Relaxed structures from a DFT study of MoO(EtCp) adsorbed on Mo(110)

They can include metastable forms and reference structures, such as a clean host or a free molecule. Learned potentials proposed many of the starting structures, and made any amorphous part.

A slab (C7H9Mo65O), relaxed in rev-vdW-DF2 with the first 32 atoms held:
82
Lattice="10.9074 0 0 -3.6358 10.2836 0 0 0 25" pbc="T T F"
Mo 0 0 6
Mo 2.727 0 6
Mo 5.454 0 6
Mo 8.181 0 6
Mo -0.909 2.571 6
Mo 1.818 2.571 6
Mo 4.545 2.571 6
Mo 7.272 2.571 6
Mo -1.818 5.142 6
Mo 0.909 5.142 6
Mo 3.636 5.142 6
Mo 6.363 5.142 6
Mo -2.727 7.713 6
Mo 0 7.713 6
Mo 2.727 7.713 6
Mo 5.454 7.713 6
Mo 0.909 1.285 8.226
Mo 3.636 1.285 8.226
Mo 6.363 1.285 8.226
Mo 9.089 1.285 8.226
Mo 0 3.856 8.226
Mo 2.727 3.856 8.226
Mo 5.454 3.856 8.226
Mo 8.181 3.856 8.226
Mo -0.909 6.427 8.226
Mo 1.818 6.427 8.226
Mo 4.545 6.427 8.226
Mo 7.272 6.427 8.226
Mo -1.818 8.998 8.226
Mo 0.909 8.998 8.226
Mo 3.636 8.998 8.226
Mo 6.363 8.998 8.226
Mo 4.543 2.584 10.442
Mo 7.299 2.593 10.438
Mo -0.03 7.687 10.446
Mo 8.183 7.697 10.442
Mo 5.442 0.011 10.468
Mo 8.188 0.011 10.475
Mo -0.899 2.558 10.454
Mo 1.831 2.557 10.473
Mo -1.813 5.136 10.468
Mo 0.912 5.131 10.463
Mo 3.632 5.137 10.457
Mo 6.358 5.148 10.466
Mo 2.725 7.708 10.465
Mo 5.454 7.713 10.452
Mo -3.614 10.281 10.48
Mo -0.9 10.278 10.486
Mo 0.823 1.317 12.634
Mo 6.306 1.41 12.576
Mo -0.008 3.822 12.603
Mo 2.737 3.841 12.597
Mo 5.439 3.878 12.607
Mo 8.194 3.856 12.568
Mo -0.877 6.431 12.593
Mo 1.852 6.406 12.618
Mo 7.269 6.425 12.589
Mo 4.53 6.46 12.627
Mo 6.425 8.925 12.569
Mo 9.058 1.218 12.694
Mo -1.764 8.985 12.73
Mo 0.958 8.962 12.659
Mo 3.746 8.953 12.688
Mo 3.615 1.28 12.772
O 7.434 0.308 14
Mo 5.446 0.011 14.489
C 2.041 0.515 14.5
H 1.163 1.2 14.723
C -1.769 9.4 14.98
C 3.344 0.998 15.104
H -0.699 6.265 15.073
H -2.755 8.951 15.139
H 3.414 2.03 15.457
H -2.269 6.725 15.798
C -0.668 9.051 15.799
C -1.204 6.563 16.017
C 0.196 10.178 15.95
C -0.533 7.797 16.607
H -1.122 5.7 16.694
H 0.536 7.597 16.785
H 4.416 0.045 16.871
H -0.97 8.006 17.604

A slab (C7H9Mo65O), relaxed in rev-vdW-DF2 with the first 32 atoms held:
82
Lattice="10.9074 0 0 -3.6358 10.2836 0 0 0 25" pbc="T T F"
Mo 0 0 6
Mo 2.727 0 6
Mo 5.454 0 6
Mo 8.181 0 6
Mo -0.909 2.571 6
Mo 1.818 2.571 6
Mo 4.545 2.571 6
Mo 7.272 2.571 6
Mo -1.818 5.142 6
Mo 0.909 5.142 6
Mo 3.636 5.142 6
Mo 6.363 5.142 6
Mo -2.727 7.713 6
Mo 0 7.713 6
Mo 2.727 7.713 6
Mo 5.454 7.713 6
Mo 0.909 1.285 8.226
Mo 3.636 1.285 8.226
Mo 6.363 1.285 8.226
Mo 9.089 1.285 8.226
Mo 0 3.856 8.226
Mo 2.727 3.856 8.226
Mo 5.454 3.856 8.226
Mo 8.181 3.856 8.226
Mo -0.909 6.427 8.226
Mo 1.818 6.427 8.226
Mo 4.545 6.427 8.226
Mo 7.272 6.427 8.226
Mo -1.818 8.998 8.226
Mo 0.909 8.998 8.226
Mo 3.636 8.998 8.226
Mo 6.363 8.998 8.226
Mo 6.371 5.165 10.439
Mo -0.937 10.266 10.439
Mo 8.173 0.01 10.469
Mo 10.888 0.01 10.46
Mo 1.81 2.561 10.483
Mo 4.548 2.576 10.465
Mo 7.267 2.577 10.465
Mo 9.998 2.566 10.465
Mo -1.816 5.142 10.456
Mo 0.917 5.143 10.464
Mo 3.637 5.149 10.46
Mo -2.728 7.714 10.466
Mo 0.005 7.707 10.46
Mo 2.728 7.717 10.455
Mo 5.449 7.724 10.471
Mo 1.831 10.268 10.45
Mo 3.675 1.152 12.553
Mo 9.12 1.307 12.611
Mo -0.086 3.92 12.591
Mo 5.45 3.861 12.646
Mo 8.178 3.857 12.604
Mo -0.924 6.438 12.618
Mo 1.824 6.388 12.613
Mo 4.53 6.445 12.602
Mo 7.254 6.421 12.579
Mo -1.833 8.985 12.565
Mo 0.941 8.969 12.618
Mo 3.622 9.032 12.605
Mo 6.376 9.036 12.608
Mo 6.351 1.295 12.716
Mo 0.926 1.369 12.701
Mo 2.668 3.88 12.705
O 2.472 2.157 13.952
Mo 4.469 2.515 14.555
H 4.672 6.044 15.419
H 6.812 4.266 15.566
H 2.245 5.28 15.618
C 6.001 3.643 15.937
H 6.935 1.599 16.035
C 6.07 2.237 16.193
C 4.714 4.126 16.348
C 4.281 5.562 16.339
C 2.777 5.782 16.446
H 2.537 6.854 16.392
C 4.816 1.844 16.758
C 3.988 3.002 16.838
H 4.532 0.834 17.046
H 2.955 3.015 17.177
H 4.792 6.077 17.174
H 2.374 5.393 17.393

A slab (C7H9Mo65O), relaxed in rev-vdW-DF2 with the first 32 atoms held:
82
Lattice="10.9074 0 0 -3.6358 10.2836 0 0 0 25" pbc="T T F"
Mo 0 0 6
Mo 2.727 0 6
Mo 5.454 0 6
Mo 8.181 0 6
Mo -0.909 2.571 6
Mo 1.818 2.571 6
Mo 4.545 2.571 6
Mo 7.272 2.571 6
Mo -1.818 5.142 6
Mo 0.909 5.142 6
Mo 3.636 5.142 6
Mo 6.363 5.142 6
Mo -2.727 7.713 6
Mo 0 7.713 6
Mo 2.727 7.713 6
Mo 5.454 7.713 6
Mo 0.909 1.285 8.226
Mo 3.636 1.285 8.226
Mo 6.363 1.285 8.226
Mo 9.089 1.285 8.226
Mo 0 3.856 8.226
Mo 2.727 3.856 8.226
Mo 5.454 3.856 8.226
Mo 8.181 3.856 8.226
Mo -0.909 6.427 8.226
Mo 1.818 6.427 8.226
Mo 4.545 6.427 8.226
Mo 7.272 6.427 8.226
Mo -1.818 8.998 8.226
Mo 0.909 8.998 8.226
Mo 3.636 8.998 8.226
Mo 6.363 8.998 8.226
Mo 1.832 2.574 10.443
Mo 0.919 5.172 10.436
Mo 5.437 7.71 10.44
Mo 4.532 10.251 10.439
Mo 2.71 0.007 10.475
Mo 5.442 0 10.464
Mo 10.901 0.008 10.483
Mo -0.893 2.565 10.466
Mo 4.54 2.567 10.458
Mo 7.267 2.568 10.463
Mo 3.642 5.141 10.468
Mo 6.361 5.143 10.453
Mo -1.81 5.152 10.475
Mo -0.014 7.717 10.455
Mo 2.72 7.715 10.467
Mo 8.172 7.732 10.48
Mo 3.617 1.291 12.599
Mo 6.332 1.302 12.619
Mo 0.135 3.841 12.576
Mo 2.751 3.85 12.609
Mo 5.489 3.853 12.624
Mo 1.816 6.442 12.573
Mo 4.536 6.435 12.6
Mo 7.181 6.462 12.566
Mo -1.755 8.929 12.634
Mo 0.885 8.978 12.61
Mo 3.631 9.022 12.581
Mo 9.037 1.317 12.651
Mo 8.1 3.945 12.686
Mo -0.964 6.373 12.693
Mo 6.322 9.044 12.726
Mo 0.913 1.26 12.779
O -1.28 4.536 14
Mo -0.906 2.56 14.485
C -2.916 9.804 14.511
H -1.974 9.215 14.734
C 6.728 9.16 14.95
C 0.711 0.904 15.123
H 6.642 8.083 15.134
H 1.648 1.326 15.497
C 5.986 10.08 15.739
H 7.186 1.221 15.844
H 4.138 9.034 15.791
C 10.393 0.982 15.938
C 4.696 9.749 16.422
C 7.447 0.664 16.759
H 10.309 1.582 16.856
H 6.513 0.335 17.236
H 4.942 9.197 17.351
H 7.947 1.361 17.45

A slab (C7H9Mo65O), relaxed in rev-vdW-DF2 with the first 32 atoms held:
82
Lattice="10.9074 0 0 -3.6358 10.2836 0 0 0 25" pbc="T T F"
Mo 0 0 6
Mo 2.727 0 6
Mo 5.454 0 6
Mo 8.181 0 6
Mo -0.909 2.571 6
Mo 1.818 2.571 6
Mo 4.545 2.571 6
Mo 7.272 2.571 6
Mo -1.818 5.142 6
Mo 0.909 5.142 6
Mo 3.636 5.142 6
Mo 6.363 5.142 6
Mo -2.727 7.713 6
Mo 0 7.713 6
Mo 2.727 7.713 6
Mo 5.454 7.713 6
Mo 0.909 1.285 8.226
Mo 3.636 1.285 8.226
Mo 6.363 1.285 8.226
Mo 9.089 1.285 8.226
Mo 0 3.856 8.226
Mo 2.727 3.856 8.226
Mo 5.454 3.856 8.226
Mo 8.181 3.856 8.226
Mo -0.909 6.427 8.226
Mo 1.818 6.427 8.226
Mo 4.545 6.427 8.226
Mo 7.272 6.427 8.226
Mo -1.818 8.998 8.226
Mo 0.909 8.998 8.226
Mo 3.636 8.998 8.226
Mo 6.363 8.998 8.226
Mo 8.16 0.01 10.449
Mo 1.838 2.584 10.444
Mo 5.448 7.679 10.439
Mo 0.003 0.005 10.463
Mo 2.734 0.002 10.461
Mo 5.455 0.005 10.454
Mo -0.903 2.569 10.467
Mo 4.556 2.57 10.471
Mo 7.282 2.568 10.466
Mo 0.908 5.142 10.457
Mo 3.638 5.141 10.467
Mo 6.378 5.127 10.46
Mo 9.085 5.139 10.466
Mo -0.002 7.72 10.463
Mo 2.72 7.716 10.462
Mo 8.174 7.701 10.482
Mo 6.222 8.987 12.543
Mo 0.92 1.29 12.644
Mo 3.658 1.268 12.61
Mo 6.396 1.283 12.604
Mo 2.726 3.836 12.581
Mo 0.003 3.86 12.609
Mo 5.484 3.881 12.608
Mo 8.192 3.894 12.607
Mo -0.82 6.368 12.592
Mo 1.835 6.418 12.618
Mo 4.537 6.404 12.566
Mo 0.867 8.993 12.618
Mo 3.588 9.016 12.608
Mo 9.101 1.279 12.718
Mo 7.344 6.478 12.702
Mo -1.766 8.95 12.705
O 7.582 8.209 13.95
Mo 7.21 10.21 14.539
H 8.987 2.033 15.711
H 5.093 7.783 15.679
H 0.728 2.625 15.755
C 9.79 1.361 16.013
C 0.278 1.681 16.048
H 3.942 10.023 15.999
C 9.61 0.04 16.549
C 0.967 0.553 16.59
H 2.042 0.463 16.721
C 4.713 8.107 16.662
C 4.656 9.632 16.745
H 3.711 7.674 16.794
C 7.273 9.837 16.891
H 7.495 8.839 17.264
H 5.367 7.679 17.437
H 4.258 9.929 17.733

A slab (C7H9Mo65O), relaxed in rev-vdW-DF2 with the first 32 atoms held:
82
Lattice="10.9074 0 0 -3.6358 10.2836 0 0 0 25" pbc="T T F"
Mo 0 0 6
Mo 2.727 0 6
Mo 5.454 0 6
Mo 8.181 0 6
Mo -0.909 2.571 6
Mo 1.818 2.571 6
Mo 4.545 2.571 6
Mo 7.272 2.571 6
Mo -1.818 5.142 6
Mo 0.909 5.142 6
Mo 3.636 5.142 6
Mo 6.363 5.142 6
Mo -2.727 7.713 6
Mo 0 7.713 6
Mo 2.727 7.713 6
Mo 5.454 7.713 6
Mo 0.909 1.285 8.226
Mo 3.636 1.285 8.226
Mo 6.363 1.285 8.226
Mo 9.089 1.285 8.226
Mo 0 3.856 8.226
Mo 2.727 3.856 8.226
Mo 5.454 3.856 8.226
Mo 8.181 3.856 8.226
Mo -0.909 6.427 8.226
Mo 1.818 6.427 8.226
Mo 4.545 6.427 8.226
Mo 7.272 6.427 8.226
Mo -1.818 8.998 8.226
Mo 0.909 8.998 8.226
Mo 3.636 8.998 8.226
Mo 6.363 8.998 8.226
Mo 0.006 0.022 10.448
Mo -0.892 2.626 10.418
Mo 3.615 5.111 10.414
Mo 2.708 7.687 10.441
Mo 1.828 2.563 10.462
Mo 4.565 2.555 10.47
Mo 7.292 2.571 10.467
Mo 6.369 5.141 10.456
Mo 0.902 5.151 10.464
Mo 9.058 5.174 10.464
Mo -0.013 7.71 10.456
Mo 5.438 7.729 10.488
Mo 8.157 7.729 10.484
Mo -0.9 10.276 10.464
Mo 1.841 10.254 10.483
Mo 4.544 10.263 10.494
Mo 0.955 1.298 12.602
Mo 3.682 1.283 12.617
Mo 9.225 1.367 12.567
Mo 2.721 3.841 12.576
Mo 0.006 3.871 12.565
Mo 5.383 3.872 12.56
Mo -0.938 6.442 12.604
Mo 1.765 6.428 12.585
Mo 4.523 6.402 12.551
Mo -1.805 9.006 12.592
Mo 0.913 8.995 12.624
Mo 6.38 1.31 12.708
Mo 8.131 3.872 12.682
Mo 7.229 6.432 12.73
Mo 3.564 8.893 12.84
Mo 6.376 9.031 12.764
O 7.86 2.233 13.993
Mo 8.274 0.239 14.467
C 5.589 6.458 14.594
C 4.228 7.083 14.686
C 6.572 7.569 14.704
H 5.765 5.521 15.136
H 3.43 6.483 15.137
H 7.533 7.383 15.198
C 4.385 8.462 15.23
C 5.833 8.787 15.189
H -2.584 10.12 15.334
H 3.799 8.681 16.14
H 9.635 0.469 16.158
C 6.404 9.692 16.268
C -2.986 9.818 16.317
H -2.521 8.86 16.595
H 0.957 0.287 17.055
H 6.008 9.369 17.249
